Relaxed point defects in InAlP2 (P-4m2)

Each is one defect in a periodic cell, named by the atoms that it adds and removes. Nearby atoms may have rearranged, and its site needn't be the most stable one. Unless it was free, the lattice is the bulk crystal's, which may come from another functional.

One interstitial Al atom (Al13In12P24, charge +2, atomic moments summing to 0.5 μB), relaxed in r2SCAN:
49
Lattice="-4.0166 -8.0331 -5.6935 4.0166 -8.0331 5.6935 -8.0331 4.0166 5.6935" pbc="T T T"
Al -3.99 -8.035 -2.871
Al -6.09 -5.948 -2.868
P -1.995 -12.081 -1.573
P -5.986 -8.035 -1.579
P -1.998 -8.029 -1.573
P -6.005 -4 -1.55
P -2.002 -3.988 -1.569
In -8.007 -4.008 -0.004
In -3.998 -4.017 -0.016
In -3.992 -8.026 0.168
P 0.017 -14.076 1.538
P 0.004 -10.063 1.534
P -7.969 -6.018 1.533
P 0.011 -6.001 1.534
P -7.982 -1.995 1.52
P -4.015 -2.009 1.516
P 0.027 -1.995 1.536
P -3.988 -10.085 1.562
P -3.986 -5.977 1.576
Al -6.003 -10.042 2.83
Al -1.984 -10.041 2.849
Al -9.929 -6.103 2.829
Al -1.977 -6.029 2.849
Al -2.064 -2.089 2.824
Al -5.998 -2.017 2.83
Al -9.936 -1.929 2.822
Al -5.993 -6.026 2.859
P -5.956 -12.061 4.095
P -5.978 -8.043 4.117
P -1.982 -8.035 4.115
P 1.98 -8.04 4.076
P -6.004 -4.014 4.125
P -1.992 -4.037 4.14
P -5.978 0.002 4.097
In -7.996 -7.961 5.607
In -7.995 -0.075 5.6
In -3.975 -8.02 5.671
In 0.012 -8.038 5.669
In -7.934 -4.016 5.741
In -4 -4.024 5.682
In 0.018 -4.016 5.667
In -4.06 -0.01 5.734
P -4.001 -6.027 7.224
P -0.002 -6.027 7.198
P -3.989 -2.023 7.235
Al -6.005 -6.03 8.494
Al -1.993 -6.028 8.497
Al -6.002 -2.011 8.5
In -4.001 -4.02 11.18

One interstitial In atom (Al12In13P24, charge +3), loosely relaxed in r2SCAN:
49
Lattice="-4.0166 -8.0331 -5.6935 4.0166 -8.0331 5.6935 -8.0331 4.0166 5.6935" pbc="T T T"
Al -6.155 -5.908 -2.861
In -4.017 -8.035 -2.837
P -2.021 -12.086 -1.541
P -6.11 -8.035 -1.534
P -1.922 -8.023 -1.513
P -6.033 -3.989 -1.531
P -2.025 -3.984 -1.543
In -8.029 -4 0.008
In -4.029 -4.021 -0.006
In -4.026 -8.024 0.222
P -0.012 -13.996 1.513
P -7.983 -6.008 1.546
P -0.001 -2.076 1.512
P -7.992 -1.99 1.525
P -4.054 -2.018 1.513
P -4.014 -10.095 1.577
P -0.009 -10.078 1.578
P -4.01 -5.962 1.592
P 0.002 -5.987 1.581
Al -6.022 -10.043 2.847
Al -9.929 -6.124 2.846
Al -2.134 -2.128 2.839
Al -6.016 -2.021 2.842
Al -9.925 -1.901 2.831
Al -2.018 -10.038 2.866
Al -6.007 -6.022 2.874
Al -2.008 -6.031 2.868
P -5.967 -12.057 4.107
P -5.98 -8.04 4.123
P -2.006 -8.035 4.12
P 1.936 -8.045 4.097
P -6.034 -4.012 4.145
P -5.98 0.003 4.107
P -2.023 -4.048 4.162
In -8.001 -7.902 5.57
In -8.01 -0.135 5.565
In -3.983 -8.014 5.687
In -0.029 -8.041 5.682
In -4.024 -4.036 5.698
In -0.017 -4.016 5.683
In -7.886 -4.016 5.839
In -4.141 -0.021 5.82
P -4.021 -6.03 7.243
P -0.041 -6.026 7.196
P -4.011 -2.045 7.264
Al -6.009 -6.032 8.517
Al -2.015 -6.018 8.509
Al -6.011 -2.018 8.539
In -4.026 -4.018 11.157

One interstitial In atom (Al12In13P24, charge +1), relaxed in r2SCAN:
49
Lattice="-4.0166 -8.0331 -5.6935 4.0166 -8.0331 5.6935 -8.0331 4.0166 5.6935" pbc="T T T"
Al -6.03 -6.077 -2.871
Al -2.027 -10.124 -2.705
Al -2.005 -5.941 -2.72
P -5.797 -4.021 -1.696
P -2.062 -12.13 -1.505
P -6.024 -8.036 -1.523
P -1.976 -3.932 -1.523
P -2.028 -8.025 -1.449
In -7.674 -4.05 -0.145
In -0.034 -12.057 -0.007
In -8.012 -8.062 0.04
In -4.048 -8.032 0.069
In -3.942 -4.002 0.055
In -10.061 -4.021 1.286
P -0.027 -14.07 1.528
P -0.036 -10.04 1.496
P -0.054 -5.988 1.534
P -4.045 -10.06 1.589
P -8.004 -6.049 1.588
P -4.028 -6.008 1.579
P -7.991 -2.019 1.564
P -4.028 -1.994 1.576
P -0.053 -1.988 1.568
Al 1.95 -10.052 2.789
Al -2.006 -10.002 2.807
Al 1.941 -6.006 2.799
Al -6.048 -10.048 2.886
Al -6.01 -6.027 2.895
Al -2.031 -6.009 2.869
Al -6.005 -2.006 2.894
Al -2.043 -2.011 2.888
P 1.729 -8.032 4.005
P -2.08 -8.03 4.136
P -6.038 -12.071 4.174
P -6.054 -8.042 4.167
P -6.021 -4.014 4.166
P -2.032 -4.015 4.169
P -6.004 -0.006 4.185
In 3.654 -8.044 5.485
In -4.055 -8.029 5.719
In -0.137 -8.028 5.737
In -8.015 -3.984 5.711
In -4.026 -4.024 5.725
In -0.051 -4.028 5.736
In -8.007 0.029 5.709
P -4.035 -6.026 7.277
P -0.03 -6.028 7.28
P -4.04 -2.029 7.288
Al -2.03 -6.05 8.579

One interstitial In atom (Al12In13P24, charge +2, atomic moments summing to 0.5 μB), relaxed in r2SCAN:
49
Lattice="-4.0166 -8.0331 -5.6935 4.0166 -8.0331 5.6935 -8.0331 4.0166 5.6935" pbc="T T T"
Al -6.024 -6.091 -2.863
Al -2.026 -10.169 -2.676
Al -1.997 -5.896 -2.686
P -5.8 -4.023 -1.697
P -2.057 -12.153 -1.476
P -6.034 -8.036 -1.517
P -2.026 -8.027 -1.485
P -1.978 -3.907 -1.497
In -7.686 -4.041 -0.169
In -0.007 -12.056 -0.004
In -4.059 -8.039 0.057
In -3.954 -4.003 0.068
In -10.059 -4.019 1.306
P 0.013 -14.085 1.538
P -0.032 -10.041 1.5
P -0.06 -5.996 1.537
P -4.043 -10.059 1.585
P -8.046 -6.031 1.572
P -4.039 -6.018 1.569
P -8.027 -2.025 1.555
P -4.031 -1.992 1.577
P -0.022 -1.98 1.574
Al -2.008 -9.996 2.806
Al 1.946 -6.009 2.792
Al -6.045 -10.03 2.882
Al -6.023 -6.012 2.885
Al -2.042 -6.016 2.868
Al -6.013 -2.026 2.888
Al -2.045 -2.002 2.896
P 1.741 -8.032 4.011
P -2.076 -8.031 4.142
P -6.038 -12.065 4.199
P -6.056 -8.027 4.15
P -6.019 -4.017 4.163
P -2.026 -4.016 4.155
P -6.018 -0.018 4.165
In 3.659 -8.049 5.483
In -4.063 -8.014 5.704
In -0.135 -8.026 5.741
In -8.004 -3.99 5.704
In -4.016 -4.018 5.715
In -0.064 -4.029 5.743
In -7.991 0.02 5.716
In -4.022 -0.037 5.719
P -4.023 -6.02 7.272
P -0.021 -6.028 7.285
P -4.036 -2.025 7.286
Al -6.071 -6.029 8.472
Al -2.022 -6.057 8.58

P in place of one In atom (Al12In11P25, charge +2), loosely relaxed in r2SCAN:
48
Lattice="-4.0166 -8.0331 -5.6935 4.0166 -8.0331 5.6935 -8.0331 4.0166 5.6935" pbc="T T T"
Al -6.078 -6.093 -2.88
P -2.034 -11.983 -1.566
P -6.026 -8.047 -1.556
P -6.041 -4.062 -1.605
P -2.053 -4.086 -1.6
P -2.025 -8.043 -1.528
In -4.033 -12.015 0.008
In -4.041 -8.055 0.041
In -4.047 -4.052 -0.015
In -8.024 -4.043 0.018
P -0.023 -14.261 1.348
P -0.008 -1.809 1.338
P -8.008 -6.04 1.544
P -8.018 -2.016 1.52
P -4.036 -2.033 1.525
P -4.051 -10.063 1.621
P 0.018 -10.043 1.594
P -3.995 -6.031 1.556
P 0.047 -6.019 1.585
Al -10.008 -5.956 2.805
Al -5.997 -6.014 2.845
Al -1.983 -6.009 2.841
Al -10.019 -2.093 2.796
Al -6.028 -2.034 2.838
Al -2.042 -1.955 2.794
Al -6.08 -10.003 2.893
Al -2.009 -10.046 2.862
P -1.942 -8.021 4.134
P -6.017 -4.019 4.139
P -1.967 -3.97 4.08
P -6.02 -0.026 4.129
P -5.987 -8.008 4.153
P -6.242 -12.046 4.332
P 2.19 -8.03 4.326
In -8.014 -7.995 5.641
In -3.986 -3.989 5.649
In -8.043 -0.039 5.626
In -3.964 -8.028 5.689
P 4 -8.035 5.68
In -8.011 -4.017 5.699
In -4.021 -0.007 5.69
In -0.01 -8.012 5.778
P -4.017 -6.002 7.219
P -4.004 -2.01 7.243
P -0.071 -5.971 7.284
Al -5.972 -6.068 8.557
Al -2.095 -6.05 8.581
Al -5.956 -1.955 8.572

P in place of one In atom (Al12In11P25, charge +1, atomic moments summing to 0.5 μB), loosely relaxed in r2SCAN:
48
Lattice="-4.0166 -8.0331 -5.6935 4.0166 -8.0331 5.6935 -8.0331 4.0166 5.6935" pbc="T T T"
Al -6.052 -6.063 -2.874
P -2.017 -12.009 -1.567
P -6.023 -8.041 -1.561
P -2.041 -4.06 -1.581
P -6.052 -4.044 -1.583
P -2.026 -8.043 -1.547
In -4.019 -12.03 0.004
In -4.033 -8.047 0.026
In -8.061 -4.032 0.003
In -4.046 -4.036 -0.011
P -0.032 -14.179 1.411
P -0.023 -1.892 1.401
P -8.026 -6.034 1.542
P -8.035 -2.013 1.529
P -4.03 -2.024 1.538
P -4.032 -10.056 1.598
P 0.022 -10.034 1.592
P -3.999 -6.027 1.556
P 0.042 -6.029 1.585
Al -10.042 -5.986 2.804
Al -6.011 -6.019 2.839
Al -1.985 -6.018 2.846
Al -10.05 -2.062 2.802
Al -6.035 -2.024 2.836
Al -2.022 -1.978 2.807
Al -6.062 -10.022 2.875
Al -2.002 -10.044 2.86
P -6.001 -8.017 4.146
P -1.949 -8.027 4.142
P -6.027 -4.019 4.134
P -1.979 -3.988 4.102
P -6.028 -0.016 4.129
P -6.195 -12.047 4.245
P 2.176 -8.032 4.274
In -8.018 -8.009 5.67
In -3.977 -8.029 5.687
In 0.028 -8.02 5.747
In -8.024 -4.017 5.699
In -4 -4 5.658
In -8.043 -0.028 5.658
In -4.02 -0.002 5.681
P -4.014 -6.007 7.224
P -4.004 -2.008 7.234
P -0.043 -5.992 7.271
Al -5.974 -6.042 8.566
Al -2.067 -6.036 8.564
Al -5.961 -1.986 8.571
P -4.01 -4.017 11.381

Al in place of one P atom (Al13In12P23, charge -2), relaxed in r2SCAN:
48
Lattice="-4.0166 -8.0331 -5.6935 4.0166 -8.0331 5.6935 -8.0331 4.0166 5.6935" pbc="T T T"
Al -2.017 -10.024 -2.844
Al -6.128 -6.014 -2.827
P -2.01 -12.031 -1.6
P -6.07 -8.048 -1.521
P -1.935 -8.044 -1.514
P -6.094 -3.985 -1.523
P -1.949 -3.993 -1.516
In -4.016 -4.011 -0.062
In -0.015 -15.99 -0.004
In -3.982 -12.068 -0.014
In -8.037 -8.047 0.043
In -4.002 -8.022 -0.045
In -8.087 -3.973 0.02
In 0.024 -3.994 0.043
P -0.016 -10.05 1.539
P -4.021 -10.038 1.518
P -4.002 -6.006 1.513
P -3.972 -2.015 1.535
P 0.022 -2.004 1.548
Al 0.008 -14.058 1.631
P -8.035 -6.004 1.554
P 0.008 -6.025 1.557
P -7.956 -1.987 1.583
Al -6.017 -10.053 2.839
Al 1.962 -10.061 2.832
Al -2.014 -10.043 2.827
Al -6.001 -6.016 2.814
Al -2.004 -6.025 2.832
Al -5.959 -2.004 2.841
Al -1.969 -2.001 2.837
Al 1.989 -6.038 2.872
Al -9.942 -1.999 2.893
P -6.032 -12.081 4.094
P 1.993 -8.071 4.094
P -6.012 -8.011 4.075
P -2.018 -8.033 4.128
P -6.002 -4.016 4.136
P -2 -4.017 4.132
P -6.012 -0.004 4.149
In -8.029 -8.115 5.682
In -4.042 -8.05 5.676
In 0.022 -8.035 5.67
In -7.998 -4.041 5.736
In -3.999 -4.027 5.698
P -4.059 -6.042 7.234
P -0.082 -6.042 7.228
P -4.036 -2.03 7.269
Al -2.049 -6.038 8.519

Al in place of one P atom (Al13In12P23, charge -1, atomic moments summing to 0.5 μB), relaxed in r2SCAN:
48
Lattice="-4.0166 -8.0331 -5.6935 4.0166 -8.0331 5.6935 -8.0331 4.0166 5.6935" pbc="T T T"
Al -4.011 -6.026 -3.966
Al -6.179 -6.016 -2.79
P -2.046 -12.042 -1.629
P -6.075 -8.045 -1.506
P -1.935 -8.045 -1.495
P -6.094 -3.991 -1.505
P -1.951 -3.986 -1.491
In -4.006 -8.015 -0.035
In -8.076 -3.974 0.044
In -4.02 -4.011 -0.035
In -8.045 -8.044 0.052
In 0.031 -3.947 0.054
P -0.011 -10.163 1.531
P -4.007 -10.044 1.504
P -4.006 -6.011 1.526
P -0.006 -6.028 1.525
P -3.979 -2.009 1.547
P 0.024 -1.894 1.544
P -8.029 -6.006 1.564
P -7.941 -1.982 1.591
Al -5.998 -10.052 2.812
Al -2.02 -10.069 2.832
Al 1.979 -10.086 2.831
Al -10.035 -5.982 2.849
Al -6.001 -6.012 2.825
Al -2.003 -6.026 2.828
Al 1.972 -6.042 2.829
Al -1.981 -1.98 2.842
Al -9.888 -1.994 2.935
Al -5.959 -2.004 2.866
P -6.002 -12.061 4.091
P 1.951 -8.063 4.072
P -5.983 -8.03 4.074
P -2.01 -8.043 4.108
P -6 -4.024 4.148
P -1.997 -4.011 4.116
P -6.013 0.007 4.159
In -8.056 -11.91 5.569
In -8.036 -8.179 5.561
In -4.014 -8.052 5.681
In -0.004 -8.04 5.682
In -7.99 -4.091 5.743
In -3.99 -4.023 5.692
In 0.014 -4.037 5.677
P -4.052 -6.04 7.232
P -0.092 -6.038 7.227
P -4.029 -2.031 7.268
Al -2.055 -6.038 8.526

In in place of one P atom (Al12In13P23, charge -2), loosely relaxed in r2SCAN:
48
Lattice="-4.0166 -8.0331 -5.6935 4.0166 -8.0331 5.6935 -8.0331 4.0166 5.6935" pbc="T T T"
Al -2.016 -10.01 -2.851
Al -6.19 -6.012 -2.786
P -2.028 -12.022 -1.623
P -6.081 -8.053 -1.509
P -1.921 -8.047 -1.499
P -6.11 -3.976 -1.51
P -1.936 -3.986 -1.501
In -4.016 -4.011 -0.069
In -3.98 -12.07 -0.013
In -4 -8.017 -0.049
In -8.099 -3.966 0.035
In -8.041 -8.052 0.056
In 0.033 -3.997 0.055
P -4.023 -10.038 1.511
P -0.025 -10.045 1.538
P -3.997 -6.001 1.506
P -3.962 -2.016 1.531
P -8.031 -6.003 1.557
P 0.005 -6.026 1.561
P -7.933 -1.981 1.592
P 0.023 -2.009 1.551
In 0.009 -14.059 1.68
Al -6.016 -10.055 2.834
Al 1.954 -10.075 2.821
Al -2.023 -10.044 2.826
Al -5.991 -6.006 2.807
Al -2.005 -6.024 2.835
Al -5.94 -2.004 2.846
Al -1.968 -2 2.837
Al 1.984 -6.039 2.869
Al -9.882 -1.997 2.938
P -6.016 -12.091 4.076
P 1.97 -8.082 4.07
P -5.994 -8.003 4.055
P -2.02 -8.034 4.126
P -5.996 -4.014 4.14
P -2 -4.016 4.134
P -6.009 -0.006 4.154
In -8.032 -8.048 5.618
In -4.041 -8.051 5.678
In 0.021 -8.041 5.667
In -7.986 -4.038 5.746
In -3.995 -4.028 5.701
P -4.067 -6.044 7.234
P -0.1 -6.048 7.22
P -4.039 -2.036 7.277
Al -2.057 -6.049 8.513
In -4.039 -4.009 11.32

In in place of one P atom (Al12In13P23, charge -1, atomic moments summing to 0.6 μB), loosely relaxed in r2SCAN:
48
Lattice="-4.0166 -8.0331 -5.6935 4.0166 -8.0331 5.6935 -8.0331 4.0166 5.6935" pbc="T T T"
In -4.006 -6.024 -3.917
Al -6.246 -6.016 -2.753
P -2.065 -12.033 -1.652
P -6.087 -8.049 -1.493
P -1.918 -8.047 -1.479
P -6.111 -3.984 -1.495
P -1.94 -3.976 -1.474
In -4.004 -8.009 -0.04
In -4.023 -4.013 -0.041
In -8.048 -8.048 0.069
In -8.087 -3.967 0.059
In 0.04 -3.944 0.067
P -0.016 -10.166 1.531
P -4.01 -10.043 1.494
P -4.002 -6.008 1.521
P -0.009 -6.028 1.524
P -3.97 -2.011 1.544
P 0.025 -1.892 1.544
P -8.026 -6.003 1.57
P -7.918 -1.976 1.598
Al -5.995 -10.055 2.805
Al -2.027 -10.072 2.826
Al 1.972 -10.097 2.821
Al -10.035 -5.967 2.844
Al -5.992 -6.005 2.82
Al -2.003 -6.026 2.828
Al 1.964 -6.043 2.827
Al -1.978 -1.978 2.842
Al -5.94 -2.003 2.871
Al -9.821 -1.988 2.984
P -5.988 -12.07 4.075
P 1.928 -8.074 4.05
P -5.967 -8.026 4.055
P -2.011 -8.046 4.104
P -1.995 -4.011 4.114
P -5.996 -4.022 4.152
P -6.009 0.005 4.166
In -8.041 -8.129 5.503
In -4.013 -8.052 5.68
In -0.006 -8.047 5.68
In -3.984 -4.023 5.692
In 0.015 -4.038 5.674
In -7.979 -4.095 5.757
P -4.058 -6.04 7.228
P -0.114 -6.043 7.218
P -4.034 -2.037 7.277
Al -2.064 -6.048 8.521
In -4.049 -3.929 11.205

P in place of one Al atom (Al23In24P49, charge +2), relaxed in r2SCAN:
96
Lattice="0 8.0331 11.387 8.0331 -12.0497 0 8.0331 12.0497 0" pbc="T T T"
In 8.042 -0.002 0.003
In 12.047 -0.001 0.001
In 8.043 4.022 0.016
In 12.048 4.023 0.018
P 8.027 -6.026 1.544
P 4.03 -1.998 1.542
P 8.036 -2.01 1.549
P 12.053 -2.007 1.549
P 4.029 6.024 1.542
P 8.023 10.051 1.539
P 8.164 -10.037 1.601
P 3.89 2.013 1.602
P 7.999 2.008 1.556
P 12.09 2.007 1.555
P 8.034 6.031 1.557
P 12.052 6.031 1.56
Al 6.021 -6.01 2.847
Al 10.044 -6.043 2.78
Al 6.036 -2.015 2.843
Al 10.043 -2.035 2.84
P 2.009 2.006 2.846
Al 6.032 6.038 2.847
Al 10.041 6.06 2.849
Al 6.016 10.034 2.844
Al 10.042 10.062 2.774
Al 6.021 2.011 2.913
Al 10.044 2.014 2.854
Al 14.065 2.012 2.913
P 10.045 -4.072 4.13
P 6.028 -4.012 4.141
P 6.034 -0.008 4.143
P 10.045 -0.013 4.124
P 14.053 -0.008 4.143
P 2.011 0.136 4.09
P 2.011 3.877 4.095
P 6.035 4.03 4.146
P 10.045 4.039 4.137
P 14.057 4.031 4.144
P 6.03 8.037 4.141
P 10.046 8.098 4.136
In 8.038 -4.018 5.679
In 4.065 0.04 5.71
In 8.057 0.006 5.694
In 12.03 0.006 5.695
In 4.07 3.973 5.715
In 8.052 4.029 5.708
In 12.039 4.026 5.706
In 16.019 3.969 5.717
In 4.019 8.031 5.679
In 8.037 8.042 5.688
In 12.054 8.042 5.689
In 7.989 12.089 5.709
P 8.045 -6.039 7.213
P 8.027 -2.012 7.227
P 8.032 2.011 7.24
P 12.054 2.01 7.241
P 4.01 6.011 7.215
P 8.033 6.044 7.244
P 12.056 6.041 7.242
P 4.025 10.036 7.227
P 8.048 10.061 7.225
P 12.039 10.061 7.225
P 4.025 2.004 7.285
P 8.029 14.047 7.285
Al 6.025 -1.999 8.531
Al 10.042 -2.009 8.5
Al 10.042 2.028 8.523
Al 2.009 6.004 8.516
Al 6.019 6.025 8.537
Al 10.044 6.036 8.539
Al 14.068 6.025 8.536
Al 6.025 10.052 8.529
Al 10.043 10.051 8.543
Al 6.05 2.006 8.569
Al 6.001 14.055 8.569
Al 10.042 14.055 8.574
P 10.046 -0.002 9.797
P 2.014 4.023 9.839
P 6.026 4.023 9.841
P 10.043 4.023 9.828
P 14.062 4.022 9.842
P 2.014 8.031 9.792
P 10.044 8.044 9.834
P 14.071 8.049 9.844
P 6.021 8.051 9.843
P 10.046 12.045 9.849
P 6.035 -0.017 9.866
P 6.023 12.033 9.866
In 8.078 0.043 11.364
In 4.021 4.007 11.385
In 8.04 4.031 11.377
In 12.047 4.034 11.376
In 0.041 8 11.357
In 3.985 8.001 11.359
In 3.98 12.09 11.364
In 8.036 16.057 11.383
